Relaxed surfaces of LiAlSi2Ba2 (P-4m2)

Miller indices refer to the conventional cell with roughly a = 4.5 Å, c = 7.7 Å. A slab's termination, or an adsorbate's site, needn't be the most stable one. Unless it was free, the lattice is the bulk crystal's, which may come from another functional.

A (001) slab (2 Al, 4 Ba, 2 Li and 4 Si atoms), relaxed in r2SCAN+rVV10:
12
Lattice="4.4856 0 0 0 4.4856 0 0 0 28.5519" pbc="T T F"
Ba 0 2.243 7.884
Si 2.243 0 8.995
Li 0 0 10.439
Al 2.243 2.243 10.437
Si 0 2.243 11.896
Ba 2.243 0 12.988
Ba 0 2.243 15.564
Si 2.243 0 16.656
Li 0 0 18.113
Al 2.243 2.243 18.114
Si 0 2.243 19.557
Ba 2.243 0 20.667
